Relaxed structures: Pm-3m TbMg(100) on Fm-3m TaN(100)

9 cells of TbMg(100) on 13 of TaN(100), with [001] along [015]; the film is strained by −1.6% and −1.6% in the plane and +2.1% along its normal. The learned potential PET-MAD placed the film on the substrate, for up to three pairs of terminations. DFT then relaxed up to 6 Å on each side of the interface, with the rest of the substrate held and the rest of the film rigid, and the same atoms of each slab alone.

The interface (36 Mg, 78 N, 78 Ta and 36 Tb atoms), relaxed in r2SCAN+rVV10:
228
Lattice="-9.3095 -6.2063 0 6.2063 -9.3095 0 0 0 40.96" pbc="T T F"
N -3.381 -12.513 6.607
N -0.277 -12.513 6.607
N -6.484 -9.41 6.607
N -3.381 -9.41 6.607
N -0.277 -9.41 6.607
N 2.826 -9.41 6.607
N 5.929 -9.41 6.607
N -6.484 -6.307 6.607
N -3.381 -6.307 6.607
N -0.277 -6.307 6.607
N 2.826 -6.307 6.607
N -3.381 -3.204 6.607
N -0.277 -3.204 6.607
Ta -1.831 -14.068 6.968
Ta -4.934 -10.965 6.968
Ta -1.831 -10.965 6.968
Ta 1.273 -10.965 6.968
Ta -8.037 -7.862 6.968
Ta -4.934 -7.862 6.968
Ta -1.831 -7.862 6.968
Ta 1.272 -7.862 6.968
Ta 4.376 -7.862 6.968
Ta -4.934 -4.759 6.968
Ta -1.831 -4.759 6.968
Ta 1.272 -4.759 6.968
Ta -1.831 -1.655 6.968
Ta -3.341 -12.491 8.893
Ta -0.238 -12.491 8.893
Ta -6.444 -9.388 8.893
Ta -3.341 -9.388 8.893
Ta -0.238 -9.388 8.893
Ta 2.865 -9.388 8.893
Ta 5.969 -9.388 8.893
Ta -6.444 -6.285 8.893
Ta -3.341 -6.285 8.893
Ta -0.238 -6.285 8.893
Ta 2.865 -6.285 8.893
Ta -3.341 -3.182 8.893
Ta -0.238 -3.182 8.893
N -1.789 -14.04 9.145
N -4.892 -10.936 9.145
N -1.789 -10.936 9.145
N 1.314 -10.936 9.145
N -7.995 -7.833 9.145
N -4.892 -7.833 9.145
N -1.789 -7.833 9.145
N 1.314 -7.833 9.145
N 4.418 -7.833 9.145
N -4.892 -4.73 9.145
N -1.789 -4.73 9.145
N 1.314 -4.73 9.145
N -1.789 -1.627 9.145
N -3.404 -12.505 11.148
N -0.301 -12.505 11.148
N -6.507 -9.402 11.148
N -3.404 -9.402 11.148
N -0.301 -9.402 11.148
N 2.802 -9.402 11.148
N 5.905 -9.402 11.148
N -6.507 -6.299 11.148
N -3.404 -6.299 11.148
N -0.301 -6.299 11.148
N 2.802 -6.299 11.148
N -3.404 -3.196 11.148
N -0.301 -3.196 11.148
Ta -1.844 -14.054 11.359
Ta -4.947 -10.951 11.359
Ta -1.844 -10.951 11.359
Ta 1.259 -10.951 11.359
Ta -8.05 -7.848 11.359
Ta -4.947 -7.848 11.359
Ta -1.844 -7.848 11.359
Ta 1.259 -7.848 11.359
Ta 4.362 -7.848 11.359
Ta -4.947 -4.745 11.359
Ta -1.844 -4.745 11.359
Ta 1.259 -4.745 11.359
Ta -1.844 -1.641 11.359
Ta -3.144 -15.322 13.326
Ta -3.138 -12.236 13.339
Ta -0.053 -12.224 13.322
Ta -6.247 -9.114 13.337
Ta -3.132 -9.141 13.322
Ta -0.027 -9.142 13.338
Ta 3.06 -9.129 13.336
Ta -6.237 -6.038 13.333
Ta -3.142 -6.046 13.332
Ta -0.039 -6.029 13.34
Ta 3.072 -6.023 13.32
Ta -3.148 -2.918 13.334
Ta -0.035 -2.923 13.331
N -1.589 -13.8 13.648
N -4.702 -10.684 13.639
N -7.814 -7.575 13.647
N -1.586 -7.591 13.597
N 1.507 -7.58 13.642
N 4.607 -7.581 13.638
N -4.695 -4.483 13.585
N -1.607 -4.482 13.618
N 1.51 -4.474 13.599
N -1.593 -1.377 13.598
N -1.598 -10.686 13.656
N 1.506 -10.696 13.651
N -4.689 -7.598 13.654
N -0.124 -12.329 15.597
N -6.329 -9.196 15.648
N -3.143 -9.241 15.591
N -0.09 -9.167 15.639
N 3.006 -9.222 15.62
N 6.052 -9.137 15.605
N -6.263 -6.094 15.626
N -3.23 -6.079 15.636
N -0.096 -6.145 15.632
N 3.058 -6.024 15.591
N -0.026 -2.966 15.638
N -3.215 -2.945 15.647
N -3.21 -12.316 15.658
Ta -1.7 -7.692 15.8
Ta 1.465 -4.612 15.803
Ta -4.813 -4.513 15.784
Ta -1.633 -4.522 15.808
Ta -1.618 -1.423 15.816
Ta -1.668 -13.888 15.864
Ta -1.623 -10.798 15.881
Ta 1.424 -10.759 15.874
Ta -4.706 -10.7 15.874
Ta -4.712 -7.687 15.861
Ta -7.881 -7.593 15.864
Ta 1.503 -7.608 15.86
Ta 4.476 -7.619 15.861
Ta -3.013 -15.419 17.874
Ta -3.157 -12.27 17.902
Ta -0.063 -12.106 17.874
Ta 0.026 -9.179 17.864
Ta 2.917 -9.189 17.863
Ta -6.28 -9.057 17.876
Ta -3.363 -9.148 17.888
Ta -6.305 -6.211 17.876
Ta 2.973 -6.232 17.865
Ta -3.009 -5.933 17.855
Ta -0.229 -5.913 17.88
N -4.741 -4.523 17.905
Ta -3.023 -3.14 17.879
Ta -0.239 -3.118 17.869
N -1.492 -13.795 18.041
N 4.624 -7.741 18.027
N -1.626 -7.641 17.959
N 1.501 -4.503 17.963
N -1.631 -1.394 17.992
N -4.867 -10.778 18.053
N 1.599 -10.835 18.099
N -1.68 -10.579 18.064
N -7.941 -7.759 18.105
N -4.635 -7.492 18.092
N 1.346 -7.532 18.098
N -1.628 -4.529 18.704
Tb -1.098 -13.697 20.348
Tb 4.715 -8.141 20.333
Tb -5.271 -10.877 20.353
Tb 1.868 -10.873 20.437
Tb -1.781 -10.19 20.365
Tb 1.079 -7.484 20.442
Tb -4.589 -7.224 20.442
Tb -7.992 -8.032 20.454
Tb -1.62 -4.525 20.899
Mg -2.009 -7.331 22.588
Mg 1.186 -4.912 22.593
Mg -4.436 -4.138 22.581
Mg -1.248 -1.71 22.596
Mg -3.182 -12.287 22.69
Mg 0.006 -10.093 22.946
Mg -5.362 -9.103 22.946
Mg 2.956 -8.265 22.944
Mg -7.2 -6.152 22.951
Tb -1.624 -4.523 24.618
Tb -0.604 -12.762 24.735
Tb -2.694 -9.709 24.736
Tb 5.651 -8.65 24.742
Tb 0.416 -7.539 24.749
Tb -4.639 -6.561 24.745
Tb 3.56 -5.594 24.737
Tb 1.388 -2.488 24.748
Tb 2.539 -10.819 24.753
Mg -3.176 -12.282 26.603
Mg -0.073 -10.213 26.603
Mg -5.245 -9.179 26.603
Mg 3.03 -8.145 26.603
Mg -2.142 -7.11 26.603
Mg -7.314 -6.076 26.603
Mg 0.961 -5.041 26.603
Mg -4.211 -4.007 26.603
Mg -1.107 -1.938 26.603
Tb -0.59 -12.799 28.536
Tb 2.513 -10.731 28.536
Tb -2.659 -9.696 28.536
Tb 5.616 -8.662 28.536
Tb 0.444 -7.627 28.536
Tb -4.728 -6.593 28.536
Tb 3.547 -5.559 28.536
Tb -1.625 -4.524 28.536
Tb 1.478 -2.456 28.536
Mg -3.173 -12.282 30.458
Mg -0.07 -10.213 30.458
Mg -5.242 -9.179 30.458
Mg 3.033 -8.145 30.458
Mg -2.139 -7.11 30.458
Mg -7.311 -6.076 30.458
Mg 0.964 -5.042 30.458
Mg -4.208 -4.007 30.458
Mg -1.105 -1.938 30.458
Tb -0.589 -12.802 32.411
Tb 2.514 -10.733 32.411
Tb -2.658 -9.698 32.411
Tb 5.617 -8.664 32.411
Tb 0.445 -7.63 32.411
Tb -4.727 -6.595 32.411
Tb 3.548 -5.561 32.411
Tb -1.624 -4.527 32.411
Tb 1.48 -2.458 32.411
Mg -3.173 -12.284 34.406
Mg -0.069 -10.215 34.406
Mg -5.241 -9.181 34.406
Mg 3.034 -8.146 34.406
Mg -2.138 -7.112 34.406
Mg -7.31 -6.078 34.406
Mg 0.965 -5.043 34.406
Mg -4.207 -4.009 34.406
Mg -1.104 -1.94 34.406

The slab of Fm-3m TaN(100) alone (78 N and 78 Ta atoms), relaxed in r2SCAN+rVV10:
156
Lattice="-9.3095 -6.2063 0 6.2063 -9.3095 0 0 0 25.6" pbc="T T F"
N -3.381 -12.513 7.03
N -0.277 -12.513 7.03
N -6.484 -9.41 7.03
N -3.381 -9.41 7.03
N -0.277 -9.41 7.03
N 2.826 -9.41 7.03
N 5.929 -9.41 7.03
N -6.484 -6.307 7.03
N -3.381 -6.307 7.03
N -0.277 -6.307 7.03
N 2.826 -6.307 7.03
N -3.381 -3.204 7.03
N -0.277 -3.204 7.03
Ta -1.831 -14.068 7.391
Ta -4.934 -10.965 7.391
Ta -1.831 -10.965 7.391
Ta 1.273 -10.965 7.391
Ta -8.037 -7.862 7.391
Ta -4.934 -7.862 7.391
Ta -1.831 -7.862 7.391
Ta 1.272 -7.862 7.391
Ta 4.376 -7.862 7.391
Ta -4.934 -4.759 7.391
Ta -1.831 -4.759 7.391
Ta 1.272 -4.759 7.391
Ta -1.831 -1.655 7.391
Ta -3.341 -12.491 9.316
Ta -0.238 -12.491 9.316
Ta -6.444 -9.388 9.316
Ta -3.341 -9.388 9.316
Ta -0.238 -9.388 9.316
Ta 2.865 -9.388 9.316
Ta 5.969 -9.388 9.316
Ta -6.444 -6.285 9.316
Ta -3.341 -6.285 9.316
Ta -0.238 -6.285 9.316
Ta 2.865 -6.285 9.316
Ta -3.341 -3.182 9.316
Ta -0.238 -3.182 9.316
N -1.789 -14.04 9.568
N -4.892 -10.936 9.568
N -1.789 -10.936 9.568
N 1.314 -10.936 9.568
N -7.995 -7.833 9.568
N -4.892 -7.833 9.568
N -1.789 -7.833 9.568
N 1.314 -7.833 9.568
N 4.418 -7.833 9.568
N -4.892 -4.73 9.568
N -1.789 -4.73 9.568
N 1.314 -4.73 9.568
N -1.789 -1.627 9.568
N -3.404 -12.505 11.571
N -0.301 -12.505 11.571
N -6.507 -9.402 11.571
N -3.404 -9.402 11.571
N -0.301 -9.402 11.571
N 2.802 -9.402 11.571
N 5.905 -9.402 11.571
N -6.507 -6.299 11.571
N -3.404 -6.299 11.571
N -0.301 -6.299 11.571
N 2.802 -6.299 11.571
N -3.404 -3.196 11.571
N -0.301 -3.196 11.571
Ta -1.844 -14.054 11.783
Ta -4.947 -10.951 11.783
Ta -1.844 -10.951 11.783
Ta 1.259 -10.951 11.783
Ta -8.05 -7.848 11.783
Ta -4.947 -7.848 11.783
Ta -1.844 -7.848 11.783
Ta 1.259 -7.848 11.783
Ta 4.362 -7.848 11.783
Ta -4.947 -4.745 11.783
Ta -1.844 -4.745 11.783
Ta 1.259 -4.745 11.783
Ta -1.844 -1.641 11.783
Ta -3.066 -15.426 13.745
Ta -3.072 -12.318 13.745
Ta 0.031 -12.321 13.746
Ta -6.171 -9.22 13.747
Ta -3.073 -9.215 13.745
Ta 0.033 -9.217 13.745
Ta 3.132 -9.212 13.746
Ta -6.178 -6.115 13.746
Ta -3.07 -6.111 13.745
Ta 0.028 -6.108 13.746
Ta 3.137 -6.117 13.746
Ta -3.073 -3.003 13.745
Ta 0.03 -3.01 13.745
N -4.637 -4.564 14.05
N -1.534 -13.872 14.056
N -4.636 -10.772 14.055
N -1.535 -10.769 14.055
N 1.568 -10.769 14.053
N -7.74 -7.671 14.056
N -4.637 -7.665 14.053
N -1.534 -7.667 14.053
N 1.566 -7.664 14.054
N 4.675 -7.669 14.054
N -1.537 -4.56 14.055
N 1.57 -4.564 14.054
N -1.534 -1.457 14.054
N -3.177 -12.382 16.018
N -0.075 -12.383 16.015
N -6.28 -9.278 16.02
N -3.181 -9.277 16.015
N -0.077 -9.276 16.017
N 3.027 -9.279 16.016
N 6.13 -9.277 16.018
N -6.284 -6.178 16.015
N -3.177 -6.172 16.014
N -0.077 -6.176 16.017
N 3.027 -6.174 16.015
N -3.183 -3.07 16.017
N -0.076 -3.073 16.015
Ta -1.616 -13.928 16.244
Ta -4.721 -10.824 16.243
Ta -1.619 -10.822 16.243
Ta 1.48 -10.825 16.243
Ta -7.83 -7.724 16.245
Ta -4.721 -7.714 16.242
Ta -1.623 -7.721 16.242
Ta 1.487 -7.722 16.244
Ta 4.586 -7.716 16.242
Ta -4.721 -4.62 16.239
Ta -1.62 -4.612 16.243
Ta 1.485 -4.62 16.242
Ta -1.62 -1.512 16.242
Ta -2.99 -15.36 18.173
Ta -2.998 -12.263 18.173
Ta 0.098 -12.25 18.17
Ta -6.097 -9.151 18.172
Ta -2.995 -9.162 18.171
Ta 0.113 -9.151 18.172
Ta 3.214 -9.153 18.171
Ta -2.991 -6.061 18.17
Ta 3.206 -6.051 18.171
Ta -6.107 -6.048 18.17
Ta 0.103 -6.046 18.171
Ta -2.995 -2.956 18.171
Ta 0.106 -2.945 18.172
N -1.461 -13.825 18.576
N -4.568 -10.724 18.569
N -1.463 -10.721 18.573
N 1.642 -10.723 18.564
N -7.667 -7.619 18.571
N -4.565 -7.621 18.568
N -1.461 -7.621 18.567
N 1.641 -7.619 18.57
N 4.745 -7.62 18.569
N -4.569 -4.516 18.557
N -1.464 -4.519 18.573
N 1.641 -4.514 18.567
N -1.463 -1.414 18.568

The strained slab of Pm-3m TbMg(100) alone (36 Mg and 36 Tb atoms), relaxed in r2SCAN+rVV10:
72
Lattice="-9.3095 -6.2063 0 6.2063 -9.3095 0 0 0 26.88" pbc="T T F"
Tb -0.767 -12.992 6.79
Tb 2.336 -10.923 6.79
Tb -2.836 -9.889 6.79
Tb 5.439 -8.854 6.79
Tb 0.267 -7.82 6.79
Tb -4.905 -6.786 6.79
Tb 3.37 -5.751 6.79
Tb -1.801 -4.717 6.79
Tb 1.302 -2.648 6.79
Mg -3.353 -12.475 8.627
Mg -0.25 -10.406 8.627
Mg -5.422 -9.371 8.627
Mg 2.853 -8.337 8.627
Mg -2.319 -7.303 8.627
Mg -7.491 -6.268 8.627
Mg 0.784 -5.234 8.627
Mg -4.387 -4.2 8.627
Mg -1.284 -2.131 8.627
Tb -0.767 -12.992 10.499
Tb 2.336 -10.923 10.499
Tb -2.836 -9.889 10.499
Tb 5.439 -8.854 10.499
Tb 0.267 -7.82 10.499
Tb -4.905 -6.785 10.499
Tb 3.37 -5.751 10.499
Tb -1.802 -4.717 10.499
Tb 1.302 -2.648 10.499
Mg -3.353 -12.475 12.42
Mg -0.25 -10.406 12.42
Mg -5.422 -9.372 12.42
Mg 2.853 -8.337 12.42
Mg -2.319 -7.303 12.42
Mg -7.491 -6.268 12.42
Mg 0.784 -5.234 12.42
Mg -4.388 -4.2 12.42
Mg -1.284 -2.131 12.42
Tb -0.767 -12.992 14.353
Tb 2.336 -10.923 14.353
Tb -2.836 -9.889 14.353
Tb 5.439 -8.854 14.353
Tb 0.267 -7.82 14.353
Tb -4.905 -6.786 14.353
Tb 3.37 -5.751 14.353
Tb -1.802 -4.717 14.353
Tb 1.301 -2.648 14.353
Mg -3.35 -12.475 16.275
Mg -0.247 -10.406 16.275
Mg -5.419 -9.372 16.275
Mg 2.856 -8.337 16.275
Mg -2.316 -7.303 16.275
Mg -7.488 -6.269 16.275
Mg 0.787 -5.234 16.275
Mg -4.385 -4.2 16.275
Mg -1.282 -2.131 16.275
Tb -0.766 -12.994 18.229
Tb 2.337 -10.925 18.229
Tb -2.835 -9.891 18.229
Tb 5.44 -8.857 18.229
Tb 0.268 -7.822 18.229
Tb -4.904 -6.788 18.229
Tb 3.371 -5.754 18.229
Tb -1.801 -4.719 18.229
Tb 1.303 -2.65 18.229
Mg -3.35 -12.477 20.223
Mg -0.247 -10.408 20.223
Mg -5.418 -9.373 20.223
Mg 2.857 -8.339 20.223
Mg -2.315 -7.305 20.223
Mg -7.487 -6.27 20.223
Mg 0.788 -5.236 20.223
Mg -4.384 -4.202 20.223
Mg -1.281 -2.133 20.223

The interface (36 Mg, 78 N, 78 Ta and 36 Tb atoms), relaxed in r2SCAN+rVV10:
228
Lattice="-9.3095 -6.2063 0 6.2063 -9.3095 0 0 0 40.32" pbc="T T F"
N -3.381 -12.513 6.675
N -0.277 -12.513 6.675
N -6.484 -9.41 6.675
N -3.381 -9.41 6.675
N -0.277 -9.41 6.675
N 2.826 -9.41 6.675
N 5.929 -9.41 6.675
N -6.484 -6.307 6.675
N -3.381 -6.307 6.675
N -0.277 -6.307 6.675
N 2.826 -6.307 6.675
N -3.381 -3.204 6.675
N -0.277 -3.204 6.675
Ta -1.831 -14.068 7.036
Ta -4.934 -10.965 7.036
Ta -1.831 -10.965 7.036
Ta 1.273 -10.965 7.036
Ta -8.037 -7.862 7.036
Ta -4.934 -7.862 7.036
Ta -1.831 -7.862 7.036
Ta 1.272 -7.862 7.036
Ta 4.376 -7.862 7.036
Ta -4.934 -4.759 7.036
Ta -1.831 -4.759 7.036
Ta 1.272 -4.759 7.036
Ta -1.831 -1.655 7.036
Ta -3.341 -12.491 8.961
Ta -0.238 -12.491 8.961
Ta -6.444 -9.388 8.961
Ta -3.341 -9.388 8.961
Ta -0.238 -9.388 8.961
Ta 2.865 -9.388 8.961
Ta 5.969 -9.388 8.961
Ta -6.444 -6.285 8.961
Ta -3.341 -6.285 8.961
Ta -0.238 -6.285 8.961
Ta 2.865 -6.285 8.961
Ta -3.341 -3.182 8.961
Ta -0.238 -3.182 8.961
N -1.789 -14.04 9.212
N -4.892 -10.936 9.212
N -1.789 -10.936 9.212
N 1.314 -10.936 9.212
N -7.995 -7.833 9.212
N -4.892 -7.833 9.212
N -1.789 -7.833 9.212
N 1.314 -7.833 9.212
N 4.418 -7.833 9.212
N -4.892 -4.73 9.212
N -1.789 -4.73 9.212
N 1.314 -4.73 9.212
N -1.789 -1.627 9.212
N -3.404 -12.505 11.216
N -0.301 -12.505 11.216
N -6.507 -9.402 11.216
N -3.404 -9.402 11.216
N -0.301 -9.402 11.216
N 2.802 -9.402 11.216
N 5.905 -9.402 11.216
N -6.507 -6.299 11.216
N -3.404 -6.299 11.216
N -0.301 -6.299 11.216
N 2.802 -6.299 11.216
N -3.404 -3.196 11.216
N -0.301 -3.196 11.216
Ta -1.844 -14.054 11.427
Ta -4.947 -10.951 11.427
Ta -1.844 -10.951 11.427
Ta 1.259 -10.951 11.427
Ta -8.05 -7.848 11.427
Ta -4.947 -7.848 11.427
Ta -1.844 -7.848 11.427
Ta 1.259 -7.848 11.427
Ta 4.362 -7.848 11.427
Ta -4.947 -4.745 11.427
Ta -1.844 -4.745 11.427
Ta 1.259 -4.745 11.427
Ta -1.844 -1.641 11.427
Ta -3.159 -15.311 13.39
Ta -3.13 -12.244 13.406
Ta -0.055 -12.243 13.423
Ta -6.236 -9.104 13.404
Ta -3.187 -9.101 13.414
Ta -0.064 -9.126 13.404
Ta 3.04 -9.139 13.409
Ta -6.253 -6.016 13.412
Ta -3.185 -6.032 13.379
Ta -0.064 -6.014 13.417
Ta 3.013 -5.998 13.384
Ta -3.176 -2.909 13.421
Ta -0.077 -2.922 13.407
N 4.58 -7.562 13.65
N -4.705 -10.694 13.681
N -1.624 -10.669 13.658
N -7.826 -7.574 13.661
N -1.62 -7.575 13.696
N 1.485 -7.577 13.663
N -4.723 -4.473 13.742
N -1.632 -4.466 13.702
N 1.486 -4.436 13.675
N -1.606 -1.367 13.692
N -1.609 -13.795 13.76
N 1.464 -10.683 13.754
N -4.729 -7.577 13.785
N -3.217 -6.037 15.464
N 2.946 -6.213 15.607
N -0.09 -12.35 15.742
N -3.181 -12.201 15.697
N -3.185 -9.221 15.735
N 3.027 -9.16 15.698
N 6.016 -9.179 15.662
N -6.305 -9.085 15.704
N -0.224 -9.104 15.656
N -6.296 -6.061 15.743
N -0.032 -6.077 15.687
N -0.04 -2.991 15.714
N -3.237 -2.921 15.723
Ta 1.382 -7.759 15.849
Ta -4.883 -10.769 15.874
Ta -1.539 -10.743 15.855
Ta -7.908 -7.556 15.866
Ta 4.576 -7.563 15.857
Ta -1.703 -4.574 15.9
Ta 1.59 -4.573 15.858
Ta -1.667 -1.486 15.898
Ta -1.693 -13.893 15.977
Ta 1.379 -10.684 15.963
Ta -4.693 -7.558 15.999
Ta -1.763 -7.497 15.963
Ta -4.664 -4.574 16.026
Ta 3.084 -5.988 17.847
Ta -3.087 -15.238 17.928
Ta -3.075 -12.411 17.929
N -1.663 -10.676 17.938
Ta 0.092 -9.292 17.929
Ta 3.012 -9.324 17.919
Ta -6.18 -8.993 17.921
Ta -3.315 -9.026 17.938
N 1.478 -7.539 17.927
Ta -0.282 -6.014 17.918
Ta -0.249 -3.177 17.915
Ta 0.062 -12.219 18.045
N -4.646 -10.708 18.011
N -7.913 -7.653 17.973
N 4.502 -7.659 18.004
N 1.476 -4.482 17.983
Ta -3.059 -3.176 18.046
N -1.546 -1.429 18.05
N -1.564 -7.749 18.105
Ta -6.192 -6.02 18.054
Ta -3.166 -6.069 18.243
N -1.466 -13.793 18.262
N 1.639 -10.858 18.287
N -4.704 -4.52 18.334
N -4.715 -7.531 18.504
N -1.605 -4.595 18.808
Mg 1.446 -7.475 20.033
Mg -4.634 -10.836 20.103
Mg -1.441 -10.689 20.066
Mg 4.449 -7.687 20.1
Mg -7.906 -7.484 20.079
Mg 1.655 -4.426 20.081
Mg -1.73 -7.819 20.212
Mg -1.501 -1.617 20.158
Mg -4.702 -4.47 20.475
Tb -1.592 -13.688 20.782
Tb 1.673 -10.666 20.817
Tb -4.901 -7.595 20.984
Tb -1.586 -4.775 21.11
Tb 3.049 -6.049 22.499
Tb -3.008 -10.143 22.587
Tb 5.328 -9.25 22.576
Tb -0.049 -8.275 22.634
Tb 0.989 -2.852 22.623
Mg -0.265 -11.371 23.58
Mg -7.179 -6.285 23.645
Mg -4.577 -4.542 23.652
Mg -2.801 -7.173 23.758
Mg -2.043 -2.618 23.753
Mg -3.505 -12.811 24.113
Mg -5.637 -9.551 24.128
Mg 2.619 -8.806 24.095
Mg 0.362 -5.526 24.127
Tb -1.037 -13.303 26.022
Tb 2.066 -11.234 26.022
Tb -3.106 -10.2 26.022
Tb 5.169 -9.165 26.022
Tb -0.002 -8.131 26.022
Tb -5.174 -7.096 26.022
Tb 3.101 -6.062 26.022
Tb -2.071 -5.028 26.022
Tb 1.032 -2.959 26.022
Mg -3.623 -12.786 27.955
Mg -0.52 -10.717 27.955
Mg -5.692 -9.682 27.955
Mg 2.583 -8.648 27.955
Mg -2.588 -7.614 27.955
Mg -7.76 -6.579 27.955
Mg 0.515 -5.545 27.955
Mg -4.657 -4.511 27.955
Mg -1.554 -2.442 27.955
Tb -1.038 -13.302 29.892
Tb 2.065 -11.233 29.892
Tb -3.107 -10.199 29.892
Tb 5.168 -9.165 29.892
Tb -0.004 -8.13 29.892
Tb -5.175 -7.096 29.892
Tb 3.1 -6.061 29.892
Tb -2.072 -5.027 29.892
Tb 1.031 -2.958 29.892
Mg -3.621 -12.784 31.833
Mg -0.517 -10.716 31.833
Mg -5.689 -9.681 31.833
Mg 2.586 -8.647 31.833
Mg -2.586 -7.612 31.833
Mg -7.758 -6.578 31.833
Mg 0.517 -5.544 31.833
Mg -4.655 -4.509 31.833
Mg -1.552 -2.441 31.833
Tb -1.035 -13.304 33.717
Tb 2.068 -11.235 33.717
Tb -3.104 -10.201 33.717
Tb 5.171 -9.167 33.717
Tb 0 -8.132 33.717
Tb -5.172 -7.098 33.717
Tb 3.103 -6.063 33.717
Tb -2.069 -5.029 33.717
Tb 1.034 -2.96 33.717

The strained slab of Pm-3m TbMg(100) alone (36 Mg and 36 Tb atoms), relaxed in r2SCAN+rVV10:
72
Lattice="-9.3095 -6.2063 0 6.2063 -9.3095 0 0 0 26.88" pbc="T T F"
Mg -3.871 -12.964 6.618
Mg -0.779 -10.882 6.624
Mg -5.941 -9.854 6.617
Mg 2.33 -8.832 6.617
Mg -2.837 -7.802 6.623
Mg -8.024 -6.761 6.622
Mg 0.255 -5.716 6.616
Mg -4.909 -4.685 6.614
Mg -1.799 -2.613 6.624
Tb -1.29 -13.479 8.676
Tb 1.812 -11.411 8.677
Tb -3.362 -10.38 8.679
Tb 4.913 -9.338 8.678
Tb -0.253 -8.302 8.677
Tb -5.429 -7.272 8.675
Tb 2.846 -6.239 8.673
Tb -2.325 -5.204 8.675
Tb 0.782 -3.138 8.677
Mg -3.878 -12.962 10.613
Mg -0.774 -10.892 10.61
Mg -5.946 -9.859 10.612
Mg 2.329 -8.823 10.613
Mg -2.843 -7.79 10.609
Mg -8.015 -6.755 10.61
Mg 0.261 -5.72 10.613
Mg -4.911 -4.687 10.611
Mg -1.808 -2.618 10.61
Tb -1.292 -13.479 12.53
Tb 1.811 -11.41 12.53
Tb -3.361 -10.375 12.53
Tb 4.914 -9.341 12.53
Tb -0.258 -8.307 12.53
Tb -5.429 -7.272 12.53
Tb 2.846 -6.238 12.53
Tb -2.326 -5.204 12.53
Tb 0.777 -3.135 12.53
Mg -3.878 -12.961 14.463
Mg -0.775 -10.893 14.463
Mg -5.947 -9.858 14.463
Mg 2.329 -8.824 14.463
Mg -2.843 -7.789 14.463
Mg -8.015 -6.755 14.463
Mg 0.26 -5.721 14.463
Mg -4.912 -4.686 14.463
Mg -1.809 -2.618 14.463
Tb -1.293 -13.478 16.4
Tb 1.81 -11.409 16.4
Tb -3.362 -10.375 16.4
Tb 4.913 -9.34 16.4
Tb -0.259 -8.306 16.4
Tb -5.431 -7.272 16.4
Tb 2.845 -6.237 16.4
Tb -2.327 -5.203 16.4
Tb 0.776 -3.134 16.4
Mg -3.876 -12.96 18.341
Mg -0.773 -10.891 18.341
Mg -5.944 -9.857 18.341
Mg 2.331 -8.823 18.341
Mg -2.841 -7.788 18.341
Mg -8.013 -6.754 18.341
Mg 0.262 -5.719 18.341
Mg -4.91 -4.685 18.341
Mg -1.807 -2.616 18.341
Tb -1.29 -13.48 20.225
Tb 1.813 -11.411 20.225
Tb -3.359 -10.377 20.225
Tb 4.917 -9.342 20.225
Tb -0.255 -8.308 20.225
Tb -5.427 -7.273 20.225
Tb 2.848 -6.239 20.225
Tb -2.324 -5.205 20.225
Tb 0.779 -3.136 20.225
